Relaxed structures from a DFT study of Al substituting for Ni at the asymmetric 52.2° grain boundary (3 -4 0)/(2 -11 10) (Σ75) in CsCl-type NiAl

They can include metastable forms and reference structures, such as a clean host or a free molecule. Learned potentials proposed many of the starting structures, and made any amorphous part.

A form of the boundary (Al159Ni151), relaxed in r2SCAN:
310
Lattice="8.5913 0 0.0031 -2.8638 14.3188 0.0122 0.1139 -3.6238 30.3909" pbc="T T T"
Al 0 0 0
Al 2.868 0.032 0.001
Ni -1.431 12.322 0.265
Ni 1.414 12.324 0.28
Ni 4.297 12.313 0.259
Al 5.739 10.317 0.649
Al -0.009 10.32 0.653
Al 2.844 10.316 0.651
Ni -1.418 8.314 0.951
Ni 1.431 8.301 0.961
Ni 4.286 8.321 0.975
Al 0.015 6.293 1.069
Al 2.875 6.294 1.077
Al 5.726 6.303 1.096
Ni 1.439 4.282 1.311
Ni 4.317 4.284 1.313
Ni 7.157 4.295 1.326
Al -0.004 2.29 1.728
Al 2.867 2.286 1.701
Al 5.732 2.288 1.73
Ni 1.406 0.298 2.036
Ni 4.297 0.304 2.023
Ni 7.154 0.277 2.053
Al -0.014 12.62 2.28
Al 2.847 12.606 2.269
Al 5.713 12.6 2.26
Ni 4.294 10.591 2.611
Ni -1.415 10.609 2.679
Ni 1.392 10.621 2.66
Al 0.024 8.625 2.977
Al 2.86 8.609 2.998
Al 5.737 8.613 2.96
Ni -1.385 6.618 3.065
Ni 1.459 6.578 3.079
Ni 4.287 6.596 3.111
Al 0.011 4.579 3.29
Al 2.896 4.563 3.269
Al 5.772 4.576 3.32
Ni 4.252 2.554 3.739
Ni 1.468 2.595 3.75
Ni 7.169 2.601 3.766
Al 2.812 0.616 4.01
Al -0.036 0.629 4.076
Al 5.734 0.608 4.057
Ni -1.48 12.942 4.217
Ni 4.265 12.872 4.229
Ni 1.413 12.938 4.263
Al 2.814 10.897 4.563
Al 5.746 10.907 4.614
Al -0.047 10.892 4.729
Al 5.78 6.818 5.041
Ni 1.473 4.836 5.139
Al 0.067 6.927 5.093
Ni -1.429 8.863 5.069
Ni 4.375 8.877 5.114
Ni 1.447 8.962 5.145
Ni 4.334 4.802 5.158
Al 2.875 6.825 5.173
Ni 7.288 4.919 5.292
Al 5.682 2.809 5.701
Al 0.026 2.971 5.712
Ni 4.16 0.894 5.988
Al 2.829 2.961 6.04
Ni 1.342 0.938 6.15
Al -0.086 13.237 6.142
Ni 7.192 1.106 6.237
Al 5.615 13.245 6.201
Al 2.825 13.365 6.295
Ni 4.171 11.331 6.368
Ni 1.454 11.284 6.618
Al 5.722 4.866 7.12
Ni -1.483 6.864 7.111
Al 3.012 9.48 7.104
Al 5.85 9.581 7.088
Ni 3.075 5.159 7.19
Al 0.621 5.459 7.191
Al 4.496 7.19 7.343
Al 0.055 8.829 7.254
Ni 2.012 7.457 7.382
Al -0.646 11.289 7.953
Al 5.112 0.962 8.236
Ni 5.644 11.85 8.184
Ni 0.957 13.218 8.23
Al 1.259 -0.474 8.322
Ni 7.305 -0.161 8.337
Ni 2.665 1.484 8.338
Al 0.111 2.028 8.356
Al 3.162 11.9 8.479
Ni 6.355 2.966 8.618
Al 3.894 3.538 8.754
Ni 1.434 4.11 8.965
Al -0.996 4.945 9.105
Ni 5.161 5.645 9.212
Ni 0.329 6.976 9.216
Al 2.76 6.211 9.288
Al 6.607 7.658 9.349
Ni 4.228 8.272 9.443
Al 1.886 8.912 9.55
Ni -0.449 9.587 9.726
Al 5.697 10.231 9.843
Al 1.056 11.532 10.046
Ni -1.304 12.192 10.146
Ni 5.416 -0.769 10.213
Al 3.031 -0.092 10.316
Al 4.928 12.844 10.265
Ni 0.621 0.556 10.393
Al 6.828 1.222 10.411
Ni 4.447 1.889 10.485
Al 2.041 2.518 10.636
Ni -0.352 3.18 10.672
Al 5.789 3.921 10.872
Ni 3.359 4.586 11.005
Al 0.943 5.283 11.082
Ni 7.129 6.016 11.206
Al 4.75 6.661 11.328
Ni 2.37 7.318 11.407
Al 0.003 7.94 11.491
Ni 6.233 8.643 11.586
Al 3.832 9.299 11.661
Ni 1.456 9.902 11.826
Al -0.894 10.596 11.926
Al 2.94 11.919 12.034
Ni 5.335 11.248 12.07
Ni 0.549 12.599 12.157
Al 1.043 -1.035 12.273
Ni 7.207 -0.385 12.33
Al 4.856 0.298 12.394
Ni 2.47 0.961 12.496
Al 0.079 1.628 12.573
Ni 6.297 2.296 12.629
Al 3.901 2.957 12.761
Ni 1.502 3.636 12.835
Al -0.898 4.309 12.944
Ni 5.297 4.985 13.084
Al 2.901 5.656 13.194
Ni 0.51 6.321 13.29
Al 6.719 6.994 13.415
Ni 4.339 7.662 13.521
Al 1.959 8.308 13.624
Ni -0.41 8.98 13.714
Al 5.784 9.628 13.823
Ni 3.397 10.318 13.855
Al 1.013 10.992 13.988
Ni -1.392 11.643 14.082
Ni 5.308 -1.322 14.237
Al 4.823 12.333 14.17
Al 2.927 -0.651 14.337
Ni 0.531 0.02 14.416
Al 6.743 0.697 14.49
Ni 4.355 1.352 14.594
Al 1.979 2.022 14.679
Ni -0.407 2.703 14.768
Al 5.799 3.359 14.864
Ni 3.417 4.031 14.971
Al 1.021 4.692 15.077
Ni -1.369 5.362 15.197
Al 4.831 6.031 15.317
Ni 2.435 6.692 15.423
Al 0.054 7.364 15.53
Ni 6.26 8.02 15.627
Al 3.874 8.701 15.715
Ni 1.498 9.371 15.8
Al -0.89 10.026 15.904
Ni 5.321 10.703 15.979
Al 2.925 11.374 16.057
Al 1.029 -1.61 16.224
Ni 0.545 12.045 16.157
Ni 7.244 -0.92 16.312
Al 4.84 -0.269 16.406
Ni 2.456 0.405 16.539
Al 0.069 1.095 16.572
Ni 6.263 1.743 16.68
Al 3.894 2.415 16.77
Ni 1.514 3.061 16.873
Al -0.866 3.729 16.979
Ni 5.343 4.402 17.104
Al 2.952 5.067 17.2
Ni 0.555 5.738 17.31
Al 6.751 6.414 17.45
Ni 4.351 7.087 17.559
Al 1.951 7.766 17.633
Ni -0.445 8.427 17.765
Al 5.774 9.095 17.821
Ni 3.383 9.762 17.898
Al 0.997 10.425 18
Ni -1.354 11.108 18.064
Al 4.809 11.758 18.121
Ni 5.303 -1.876 18.237
Ni 0.517 -0.525 18.324
Al 2.912 -1.196 18.36
Al 6.746 0.127 18.468
Ni 4.396 0.821 18.568
Al 2.02 1.425 18.733
Ni -0.38 2.08 18.808
Al 5.849 2.783 18.903
Ni 3.482 3.405 18.988
Al 1.102 4.062 19.066
Ni -1.276 4.707 19.189
Al 4.909 5.44 19.312
Ni 2.493 6.137 19.389
Al 0.064 6.802 19.522
Ni 6.204 7.543 19.722
Al 3.811 8.205 19.758
Ni 1.405 8.834 19.909
Al -0.976 9.502 19.983
Ni 5.231 10.167 20.002
Al 0.925 -2.121 20.129
Al 2.822 10.815 20.078
Ni 7.157 -1.469 20.248
Ni 0.436 11.492 20.181
Al 4.797 -0.809 20.348
Al 0.155 0.493 20.551
Ni 6.301 1.136 20.668
Al 3.966 1.811 20.844
Ni 1.624 2.451 20.951
Al -0.754 3.066 21.045
Al 3.092 4.512 21.106
Ni 5.524 3.748 21.178
Ni 0.691 5.078 21.182
Al 6.849 5.778 21.29
Ni 4.419 6.613 21.429
Al 1.959 7.185 21.64
Ni -0.502 7.757 21.777
Al 2.69 -1.177 21.915
Al 5.741 8.695 22.038
Ni 3.187 9.239 22.056
Ni -1.453 10.884 22.058
Al 4.594 11.197 22.073
Ni 4.896 -2.495 22.164
Ni 0.208 -1.127 22.21
Al 0.74 9.761 22.158
Al 6.498 -0.566 22.441
Ni 3.841 3.266 23.012
Al 5.797 1.894 23.14
Al 1.357 3.533 23.052
Al 5.231 5.264 23.203
Ni 2.777 5.564 23.204
Al 0.002 1.142 23.306
Al 2.84 1.243 23.29
Ni 7.335 3.859 23.283
Al 0.13 5.857 23.274
Ni 4.398 -0.561 23.776
Ni 1.682 -0.608 24.027
Al 3.028 -2.641 24.1
Al 0.237 -2.522 24.193
Ni -1.34 9.617 24.157
Ni 4.511 9.786 24.244
Al 5.939 -2.514 24.252
Al 3.023 7.762 24.354
Ni 1.692 9.829 24.407
Al 5.826 7.752 24.682
Al 0.171 7.914 24.693
Ni -1.435 5.804 25.102
Ni 4.406 1.761 25.249
Al 2.977 3.898 25.221
Ni 1.519 5.921 25.236
Ni 1.478 1.846 25.28
Ni 7.281 1.86 25.325
Al 5.785 3.796 25.302
Ni 4.379 5.887 25.255
Al 0.072 3.905 25.354
Al 5.9 -0.168 25.665
Al 0.106 -0.184 25.781
Al 3.038 -0.174 25.832
Ni 4.439 -2.215 26.131
Ni 7.333 -2.219 26.177
Ni 1.588 -2.149 26.165
Al 0.118 10.115 26.337
Al 5.889 10.094 26.319
Al 3.041 10.107 26.384
Ni -1.317 8.122 26.628
Ni 4.384 8.128 26.644
Ni 1.601 8.169 26.656
Al 0.08 6.147 27.074
Al 5.842 6.144 27.104
Al 2.957 6.16 27.125
Ni -1.353 4.106 27.326
Ni 1.566 4.127 27.283
Ni 4.393 4.145 27.316
Al 0.116 2.11 27.434
Al 2.992 2.114 27.396
Al 5.828 2.098 27.417
Ni 4.46 0.102 27.735
Ni 7.267 0.115 27.715
Ni 1.558 0.132 27.783
Al 0.139 -1.877 28.134
Al 3.005 -1.883 28.126
Al 5.867 -1.897 28.114
Ni -1.302 10.447 28.341
Ni 1.556 10.42 28.372
Ni 4.447 10.425 28.358
Al 0.12 8.435 28.664
Al 2.986 8.437 28.693
Al 5.857 8.433 28.666
Ni -1.305 6.428 29.068
Ni 1.535 6.439 29.081
Ni 4.414 6.441 29.083
Al 0.126 4.42 29.299
Al 2.977 4.429 29.317
Al 5.838 4.43 29.325
Ni 1.567 2.403 29.419
Ni 4.422 2.422 29.434
Ni 7.271 2.409 29.443
Al 0.113 0.407 29.745
Al 3.009 0.407 29.743
Al 5.862 0.403 29.741
Ni 1.555 -1.59 30.135
Ni 4.439 -1.601 30.115
Ni 7.283 -1.599 30.13
Al 2.985 10.691 30.393

A form of the boundary (Al157Ni149), relaxed in r2SCAN:
306
Lattice="8.5913 0 0.008 -2.8638 14.3188 0.0074 0.0862 -3.7902 30.1" pbc="T T T"
Al 0 0 0
Ni -1.429 12.344 0.308
Ni 1.406 12.33 0.346
Ni 4.305 12.312 0.321
Al -0.021 10.334 0.759
Al 2.858 10.33 0.754
Al 5.741 10.329 0.755
Al 0.025 6.285 1.027
Al 2.876 6.285 1.038
Ni -1.423 8.32 0.968
Ni 1.433 8.327 1.006
Ni 4.285 8.339 1.03
Al 5.713 6.29 1.053
Ni 1.436 4.27 1.215
Ni 4.314 4.263 1.226
Ni 7.161 4.289 1.241
Al 2.868 2.279 1.641
Al -0.002 2.282 1.67
Al 5.73 2.274 1.674
Ni 1.419 0.296 2.031
Ni 4.272 0.283 2.01
Ni 7.172 0.256 2.017
Al -0.036 12.591 2.344
Al 2.843 12.598 2.317
Al 5.746 12.592 2.313
Ni 1.431 10.625 2.788
Ni 4.321 10.589 2.802
Ni -1.484 10.603 2.887
Ni 1.458 6.554 3.024
Ni 7.193 6.603 2.994
Al 0.025 8.639 3.003
Al 2.858 8.607 3.047
Al 5.726 8.611 3.011
Ni 4.289 6.587 3.073
Al 2.892 4.544 3.206
Al 5.774 4.548 3.233
Al 0.003 4.56 3.224
Ni 4.241 2.527 3.69
Ni 1.467 2.562 3.678
Ni 7.184 2.592 3.713
Al -0.026 0.606 4.039
Al 2.793 0.568 4.018
Al 5.746 0.615 3.971
Ni 4.301 12.844 4.203
Ni -1.477 12.887 4.335
Ni 1.379 12.911 4.293
Al -0.03 10.879 4.829
Al 2.877 10.917 4.787
Al 5.798 6.77 4.982
Al 0.039 6.857 4.982
Ni -1.403 8.801 5.033
Ni 1.452 4.782 5.073
Ni 4.373 4.786 5.072
Al 2.846 6.752 5.126
Ni 1.489 8.95 5.133
Al 5.702 10.8 5.078
Ni 7.23 4.839 5.238
Ni 4.282 8.781 5.16
Al 5.697 2.844 5.665
Al 0.049 2.945 5.673
Ni 4.207 0.937 5.884
Al 2.813 2.939 5.95
Ni 1.339 0.835 6.113
Ni 7.184 1.12 6.123
Al 2.865 13.395 6.091
Al 5.543 13.252 6.16
Al 0.091 13.277 6.385
Ni 1.378 11.14 6.787
Ni -1.461 6.727 7.02
Ni 3.138 5.156 7.062
Al 0.814 5.661 7.122
Al 5.613 4.873 7.203
Al 4.602 7.257 7.246
Al 0.04 8.705 7.162
Ni 2.281 7.738 7.303
Ni 6.076 9.227 7.319
Al 3.61 9.843 7.352
Al -0.966 11.145 7.713
Ni 5.269 11.679 7.945
Ni 7.188 -0.154 8.204
Al 4.935 0.76 8.185
Ni 2.582 1.4 8.225
Al 1.081 -0.598 8.284
Al 0.086 1.962 8.265
Al 2.881 12.26 8.253
Ni 6.327 2.811 8.389
Al 3.866 3.456 8.615
Ni 1.464 4.045 8.778
Al -0.946 4.84 8.869
Al 2.845 6.159 9.118
Ni 0.362 6.943 9.095
Al 6.575 7.495 9.203
Ni 4.197 8.259 9.349
Al 1.849 8.857 9.401
Ni -0.524 9.487 9.517
Al 5.747 10.107 9.652
Al 0.951 11.458 9.793
Ni 3.403 10.709 9.861
Ni -1.394 12.078 10.017
Al 4.833 12.772 10.104
Ni 5.316 -0.83 10.201
Al 2.958 -0.192 10.151
Ni 0.541 0.478 10.303
Al 6.759 1.163 10.297
Ni 4.358 1.826 10.357
Al 1.972 2.442 10.496
Ni -0.402 3.145 10.522
Al 5.765 3.865 10.638
Ni 3.33 4.477 10.872
Al 0.959 5.194 10.91
Ni -1.406 5.891 11.052
Al 4.785 6.495 11.081
Ni 2.405 7.176 11.25
Al 0.031 7.868 11.34
Ni 6.235 8.487 11.433
Al 3.86 9.139 11.613
Ni 1.5 9.854 11.618
Al -0.897 10.48 11.759
Ni 5.311 11.143 11.861
Al 2.914 11.854 11.966
Ni 0.526 12.524 11.985
Al 0.995 -1.126 12.132
Ni 7.177 -0.428 12.218
Al 4.806 0.245 12.296
Ni 2.419 0.882 12.354
Al 0.036 1.568 12.444
Ni 6.249 2.25 12.49
Al 3.864 2.872 12.63
Ni 1.474 3.559 12.702
Al -0.913 4.223 12.801
Ni 5.285 4.881 12.891
Al 2.898 5.555 13.05
Ni 0.499 6.226 13.133
Al 6.724 6.886 13.257
Ni 4.358 7.522 13.354
Al 1.965 8.223 13.448
Ni -0.406 8.882 13.556
Al 5.792 9.53 13.658
Ni 3.419 10.236 13.756
Al 1.017 10.895 13.813
Ni -1.382 11.547 13.915
Al 4.827 12.248 14.022
Ni 5.292 -1.394 14.12
Al 2.906 -0.741 14.177
Ni 0.512 -0.055 14.278
Al 6.723 0.632 14.368
Ni 4.329 1.274 14.474
Al 1.956 1.952 14.546
Ni -0.41 2.641 14.631
Al 5.782 3.28 14.726
Ni 3.407 3.94 14.849
Al 1.014 4.623 14.944
Ni -1.375 5.275 15.051
Al 4.828 5.926 15.158
Ni 2.435 6.61 15.254
Al 0.06 7.269 15.377
Ni 6.252 7.909 15.472
Al 3.886 8.598 15.557
Ni 1.513 9.275 15.628
Al -0.881 9.918 15.734
Ni 5.33 10.604 15.825
Al 2.935 11.291 15.926
Ni 0.55 11.944 15.983
Al 1.015 -1.698 16.08
Ni 7.224 -0.997 16.188
Al 4.824 -0.345 16.289
Ni 2.423 0.314 16.347
Al 0.05 1.019 16.445
Ni 6.248 1.668 16.546
Al 3.877 2.327 16.655
Ni 1.483 3.027 16.749
Al -0.883 3.664 16.846
Ni 5.342 4.324 16.97
Al 2.944 4.995 17.053
Ni 0.557 5.669 17.211
Al 6.755 6.327 17.302
Ni 4.368 6.991 17.401
Al 1.977 7.678 17.473
Ni -0.407 8.3 17.613
Al 5.805 8.982 17.658
Ni 3.422 9.668 17.748
Al 1.035 10.305 17.806
Ni -1.335 10.978 17.884
Al 4.846 11.676 17.971
Ni 5.316 -1.974 18.118
Al 2.928 -1.305 18.137
Ni 0.531 -0.593 18.241
Al 6.739 0.07 18.344
Ni 4.342 0.696 18.485
Al 1.981 1.41 18.49
Ni -0.393 2.063 18.669
Al 5.811 2.682 18.762
Ni 3.437 3.373 18.852
Al 1.056 4.055 19.022
Ni -1.344 4.658 19.043
Al 4.883 5.356 19.193
Ni 2.512 6.073 19.23
Al 0.076 6.685 19.464
Ni 6.243 7.405 19.581
Al 3.87 8.108 19.607
Ni 1.483 8.724 19.746
Al -0.918 9.387 19.806
Ni 5.3 10.072 19.799
Ni 0.525 11.38 19.901
Al 1.008 -2.222 19.998
Al 2.883 10.742 19.952
Ni 7.236 -1.528 20.085
Ni 2.438 -0.159 20.241
Al 4.891 -0.908 20.309
Al 0.095 0.443 20.451
Ni 6.366 1.063 20.585
Al 3.993 1.693 20.701
Ni 1.644 2.291 20.754
Al -0.734 3.055 20.899
Ni 5.48 3.607 21.008
Al 2.997 4.391 20.984
Al 6.787 5.71 21.234
Ni 4.378 6.505 21.324
Al 1.976 7.094 21.487
Ni -0.485 7.738 21.713
Al 2.961 -1.71 21.85
Al 5.756 8.587 21.837
Al 4.761 11.148 21.819
Ni 3.259 9.15 21.877
Al 0.907 9.79 21.918
Ni -1.346 10.704 21.898
Ni 0.573 -1.129 22.157
Al 6.807 -0.595 22.389
Al 2.231 0.707 22.75
Ni -0.235 1.323 22.783
Ni 3.56 2.812 22.799
Al 5.802 1.845 22.94
Al 1.239 3.293 22.857
Al 0.229 5.677 22.9
Al 5.028 4.888 22.98
Ni 2.704 5.394 23.04
Ni 7.302 3.823 23.082
Ni 4.464 -0.59 23.316
Al 5.75 -2.727 23.718
Al 0.298 -2.703 23.942
Al 2.977 -2.845 24.012
Ni -1.343 9.43 23.979
Ni 4.502 9.715 23.99
Al 3.028 7.611 24.153
Ni 1.635 9.613 24.219
Al 5.792 7.605 24.43
Al 0.145 7.706 24.438
Ni 1.56 1.769 24.943
Ni -1.389 5.71 24.865
Al 0.139 -0.25 25.024
Ni 4.353 1.6 24.969
Al 2.996 3.798 24.976
Ni 1.468 5.764 25.031
Ni 4.39 5.767 25.03
Ni 7.245 1.748 25.07
Al 5.802 3.692 25.121
Al 0.044 3.78 25.121
Al 2.965 -0.367 25.315
Al 5.871 -0.329 25.274
Ni 4.462 -2.361 25.809
Ni 7.319 -2.337 25.767
Ni 1.541 -2.294 25.899
Al 0.096 9.935 26.132
Al 5.868 9.943 26.063
Al 3.049 9.982 26.084
Ni -1.343 7.958 26.389
Ni 1.6 8.022 26.413
Ni 4.375 7.988 26.424
Al 0.068 6.002 26.87
Al 2.949 6.006 26.897
Al 5.838 5.99 26.879
Ni 1.553 3.963 27.029
Al 0.116 1.938 27.092
Al 2.983 1.942 27.056
Al 5.817 1.911 27.1
Ni -1.351 3.947 27.108
Ni 4.384 3.995 27.078
Ni 7.326 -0.054 27.215
Ni 4.41 -0.075 27.314
Ni 1.521 -0.039 27.301
Al 0.096 -2.042 27.79
Al 2.998 -2.049 27.785
Al 5.878 -2.041 27.759
Ni -1.33 10.294 28.085
Ni 1.569 10.267 28.093
Ni 4.423 10.254 28.072
Al 0.112 8.276 28.429
Al 5.844 8.268 28.432
Al 2.974 8.271 28.462
Ni -1.32 6.261 28.862
Ni 1.528 6.287 28.876
Ni 4.405 6.28 28.888
Al 0.129 4.26 29.049
Ni 1.556 2.21 29.072
Ni 4.408 2.223 29.096
Ni 7.264 2.23 29.134
Al 2.966 4.265 29.065
Al 5.817 4.264 29.075
Al 0.101 0.22 29.347
Al 2.983 0.22 29.348
Al 5.862 0.216 29.343
Ni 1.537 -1.762 29.781
Ni 4.435 -1.78 29.757
Ni 7.27 -1.794 29.794
Al 2.973 -3.76 30.096
Al 2.955 10.52 30.106

A form of the boundary (Al159Ni151), relaxed in r2SCAN:
310
Lattice="8.5913 0 -0.0015 -2.8638 14.3188 -0.012 2.1602 -1.3709 30.508" pbc="T T T"
Al 0 0 0
Al 5.724 0.006 0.001
Al 0.004 14.313 -0.015
Ni -1.436 12.31 0.241
Ni 1.437 12.316 0.209
Ni 4.288 12.327 0.242
Al 0.011 10.313 0.645
Al 2.862 10.317 0.649
Al 5.718 10.321 0.651
Ni -1.422 8.308 0.935
Ni 4.301 8.319 0.924
Ni 1.433 8.318 0.951
Al 0.013 6.291 1.074
Al 2.863 6.297 1.068
Al 5.741 6.296 1.067
Ni 1.442 4.282 1.307
Ni 4.295 4.291 1.317
Ni 7.163 4.275 1.299
Al 0.003 2.281 1.712
Al 2.85 2.287 1.736
Al 5.713 2.289 1.731
Ni 1.429 0.269 1.994
Ni 4.279 0.271 2.016
Ni 7.122 0.292 2.02
Al -0.007 12.579 2.222
Al 2.839 12.581 2.227
Al 5.699 12.595 2.257
Ni -1.418 10.605 2.657
Ni 1.447 10.555 2.698
Ni 4.271 10.603 2.7
Al 2.893 8.596 2.936
Al 5.76 8.61 2.922
Ni 4.313 6.6 3.038
Al 0.002 8.587 2.964
Ni 1.446 6.6 3.11
Ni 7.211 6.569 3.074
Al 0.04 4.566 3.286
Al 2.906 4.57 3.301
Al 5.715 4.567 3.289
Ni 7.164 2.577 3.737
Ni 1.386 2.58 3.789
Ni 4.267 2.6 3.802
Al 2.85 0.614 4.015
Al 5.661 0.611 4.047
Al 8.526 0.583 3.981
Ni -1.432 12.883 4.185
Ni 1.391 12.858 4.151
Ni 4.184 12.896 4.205
Al 5.703 10.868 4.644
Al 0.049 10.888 4.685
Al 2.867 10.846 4.779
Al 5.782 6.845 4.995
Ni 1.48 8.813 4.978
Ni 4.372 8.828 4.999
Ni -1.374 8.927 5.042
Ni 7.177 4.784 5.122
Al 2.938 6.835 5.093
Ni 1.551 4.877 5.168
Ni 4.34 4.843 5.309
Al -0.001 6.807 5.268
Al 2.786 2.863 5.823
Al 5.717 2.932 5.752
Ni 1.303 0.867 5.93
Al -0.104 2.84 5.942
Ni 7.003 0.81 6.113
Al 2.64 13.151 6.136
Al 5.648 13.177 6.072
Al -0.104 13.301 6.125
Ni 4.244 1.046 6.181
Ni -1.453 11.057 6.58
Ni 4.419 6.776 7.041
Al 3.028 9.071 7.045
Ni 0.241 4.933 7.066
Ni 1.626 7.101 7.097
Al 0.256 9.22 7.066
Al 6.592 5.641 7.16
Al 6.035 8.606 7.202
Al 2.737 5.02 7.329
Al 4.983 11.027 7.76
Ni 2.627 11.475 7.906
Al 0.23 11.878 8.127
Al 2.243 0.724 8.174
Ni 8.408 1.232 8.23
Ni -2.007 12.987 8.161
Al 4.07 13.576 8.228
Ni 1.57 13.943 8.187
Al 5.891 1.82 8.267
Ni 3.542 2.807 8.353
Al 1.072 3.312 8.597
Ni 7.248 3.956 8.78
Al 4.872 4.732 8.884
Al 0.158 6.11 9.018
Ni 6.152 6.814 9.172
Al 3.743 7.316 9.218
Ni 1.477 8.182 9.304
Al -0.879 8.675 9.49
Ni 5.364 9.321 9.583
Al 3.042 10.003 9.71
Ni 0.675 10.564 9.917
Al 6.851 11.287 9.868
Ni 4.514 11.962 9.99
Al 2.104 12.595 10.069
Ni -0.279 13.3 10.101
Al 8.789 -0.29 10.203
Ni 6.36 0.336 10.271
Al 3.991 1.017 10.26
Ni 1.604 1.732 10.366
Al 7.79 2.315 10.474
Ni 5.414 3.001 10.504
Al 2.985 3.756 10.624
Ni 0.554 4.368 10.852
Al 6.776 5.05 10.907
Ni 4.402 5.765 11.071
Al 1.993 6.373 11.101
Ni -0.393 6.997 11.217
Al 5.843 7.728 11.399
Ni 3.463 8.355 11.434
Al 1.084 8.974 11.613
Ni 7.318 9.71 11.674
Al 4.918 10.367 11.783
Ni 2.52 11.009 11.897
Al 0.14 11.723 11.964
Ni 6.348 12.398 12.02
Al 3.954 13.044 12.119
Ni 1.549 13.729 12.179
Al 2.052 0.09 12.253
Ni 8.242 0.74 12.354
Al 5.853 1.407 12.425
Ni 3.474 2.095 12.446
Al 1.095 2.735 12.612
Ni 7.297 3.391 12.696
Al 4.905 4.06 12.783
Ni 2.527 4.745 12.887
Al 0.119 5.409 13.042
Ni 6.306 6.068 13.137
Al 3.934 6.76 13.267
Ni 1.566 7.393 13.363
Al 7.755 8.07 13.458
Ni 5.365 8.767 13.583
Al 2.983 9.406 13.675
Ni 0.592 10.089 13.757
Al 6.799 10.766 13.847
Ni 4.4 11.42 13.951
Al 2.025 12.101 14.035
Ni -0.365 12.781 14.108
Al 5.844 13.429 14.193
Ni 6.319 -0.226 14.278
Al 3.943 0.465 14.345
Ni 1.548 1.11 14.454
Al 7.766 1.776 14.54
Ni 5.402 2.458 14.615
Al 3 3.11 14.694
Ni 0.611 3.77 14.828
Al 6.818 4.455 14.921
Ni 4.43 5.113 15.004
Al 2.035 5.78 15.13
Ni 8.237 6.461 15.24
Al 5.853 7.167 15.365
Ni 3.458 7.835 15.49
Al 1.07 8.493 15.573
Ni 7.277 9.178 15.666
Al 4.887 9.838 15.801
Ni 2.485 10.49 15.88
Al 0.122 11.172 15.954
Ni 6.339 11.838 16.04
Al 3.945 12.482 16.15
Ni 1.569 13.173 16.216
Al 2.043 -0.481 16.301
Ni 8.253 0.167 16.386
Al 5.863 0.847 16.459
Ni 3.487 1.528 16.544
Al 1.088 2.182 16.647
Ni 7.296 2.859 16.738
Al 4.904 3.541 16.82
Ni 2.523 4.181 16.912
Al 0.132 4.878 17.037
Ni 6.322 5.554 17.131
Al 3.953 6.188 17.228
Ni 1.581 6.88 17.357
Al 7.769 7.539 17.453
Ni 5.361 8.202 17.607
Al 2.983 8.887 17.711
Ni 0.591 9.556 17.798
Al 6.792 10.213 17.883
Ni 4.413 10.853 18.049
Al 2.035 11.541 18.07
Ni -0.354 12.208 18.14
Al 5.836 12.858 18.241
Ni 6.338 -0.781 18.316
Al 3.934 -0.096 18.375
Ni 1.54 0.55 18.475
Al 7.748 1.225 18.531
Ni 5.368 1.939 18.597
Al 2.97 2.581 18.712
Ni 0.569 3.238 18.82
Al 6.804 3.974 18.881
Ni 4.425 4.593 19.06
Al 2.045 5.219 19.096
Ni 8.281 5.951 19.278
Al 5.895 6.575 19.393
Ni 3.486 7.183 19.423
Al 1.112 7.898 19.587
Ni 7.333 8.58 19.643
Al 4.902 9.192 19.871
Ni 2.474 9.947 19.99
Al 0.098 10.633 20.02
Ni 6.284 11.216 20.128
Al 3.897 11.931 20.234
Ni 1.528 12.612 20.224
Al -0.901 13.238 20.292
Ni 8.166 -0.352 20.394
Al 5.784 0.353 20.425
Ni 3.373 0.986 20.505
Al 1.037 1.661 20.627
Ni 7.213 2.384 20.578
Al 4.846 2.944 20.784
Ni 2.523 3.627 20.912
Al 8.767 4.273 21.005
Ni 6.41 4.766 21.19
Al 4.144 5.632 21.277
Ni 1.735 6.134 21.322
Al 7.73 6.837 21.477
Al 3.016 8.216 21.61
Ni 0.64 8.992 21.715
Al 6.816 9.636 21.898
Ni 4.346 10.141 22.142
Al 1.997 11.127 22.228
Ni 6.318 -0.995 22.307
Al 3.818 -0.628 22.266
Ni 9.895 -0.039 22.333
Ni -0.52 11.716 22.265
Al 5.644 12.224 22.32
Al 7.658 1.07 22.368
Ni 5.26 1.473 22.588
Al 2.905 1.921 22.734
Al 5.151 7.927 23.165
Al 1.853 4.342 23.292
Al 1.296 7.306 23.334
Al 7.631 3.728 23.428
Al 4.859 3.877 23.45
Ni 6.262 5.847 23.398
Ni 7.647 8.015 23.429
Ni 3.468 6.172 23.453
Ni 9.34 1.891 23.914
Ni 3.643 11.902 24.313
Al 7.991 -0.353 24.369
Al 2.24 -0.229 24.422
Al 5.247 -0.203 24.359
Ni 0.885 12.138 24.381
Al 7.991 10.108 24.552
Ni 6.585 12.081 24.565
Al 2.171 10.016 24.742
Al 5.102 10.085 24.672
Al 7.889 6.141 25.226
Ni 3.548 8.105 25.185
Ni 6.337 8.071 25.327
Al 4.95 6.113 25.402
Ni 0.711 8.163 25.373
Ni 9.261 4.021 25.453
Ni 3.516 4.12 25.495
Ni 6.408 4.135 25.516
Al 2.106 6.103 25.5
Al 5.02 2.102 25.716
Al 7.838 2.06 25.809
Al 2.185 2.08 25.85
Ni 3.703 0.052 26.289
Ni 6.497 0.09 26.344
Ni 9.32 0.065 26.31
Al 2.227 12.337 26.447
Al 5.038 12.333 26.48
Al -0.638 12.365 26.514
Ni 3.621 10.348 26.693
Ni 6.502 10.368 26.705
Ni 0.723 10.371 26.758
Al 2.173 8.381 27.206
Al 4.982 8.378 27.193
Al 7.848 8.382 27.209
Ni 6.441 6.348 27.385
Ni 0.676 6.379 27.42
Al 7.885 4.361 27.531
Ni 3.574 6.348 27.457
Al 2.128 4.338 27.572
Al 4.995 4.352 27.559
Ni 3.617 2.345 27.794
Ni 9.306 2.343 27.837
Ni 6.441 2.393 27.796
Al 2.189 0.353 28.237
Al 5.048 0.367 28.268
Al 7.895 0.369 28.273
Ni 0.766 12.656 28.475
Ni 3.609 12.677 28.478
Ni 6.459 12.678 28.501
Al 2.175 10.659 28.764
Al 5.037 10.661 28.759
Al 7.885 10.667 28.783
Ni 0.724 8.673 29.196
Ni 3.593 8.657 29.178
Ni 6.446 8.666 29.188
Al 2.147 6.652 29.427
Al 5.025 6.651 29.426
Al 7.875 6.657 29.421
Ni 6.454 4.629 29.543
Ni 3.587 4.629 29.571
Ni 9.31 4.64 29.559
Al 2.169 2.627 29.844
Al 5.026 2.631 29.846
Al 7.877 2.635 29.849
Ni 3.6 0.621 30.252
Ni 6.451 0.632 30.286
Ni 9.323 0.638 30.253
